Relaxed structures from a DFT study of gaseous LaCl3; name: lanthanum trichloride

They can include metastable forms and fragments. An ion may have rearranged or come apart. Learned potentials proposed many of the starting structures.

The neutral form of LaCl3 (3 Cl and 1 La atoms, singlet), relaxed in ωB97X-D3(BJ):
4
pbc="F F F"
La -0.164 -0.009 -0.112
Cl 1.286 -1.512 -1.648
Cl 0.093 2.568 -0.26
Cl -1.215 -1.047 2.02

The cation of LaCl3 (3 Cl and 1 La atoms, charge +1, doublet), relaxed in ωB97X-D3(BJ):
4
pbc="F F F"
La -1.008 0.365 0.095
Cl 0.227 -1.709 -1.029
Cl 0.104 2.5 -0.554
Cl 0.677 -1.155 1.487

The anion of LaCl3 (3 Cl and 1 La atoms, charge -1, doublet), relaxed in ωB97X-D3(BJ):
4
pbc="F F F"
La 0.332 0.022 0.222
Cl 1.137 -1.551 -1.78
Cl -0.072 2.591 -0.388
Cl -1.396 -1.061 1.946
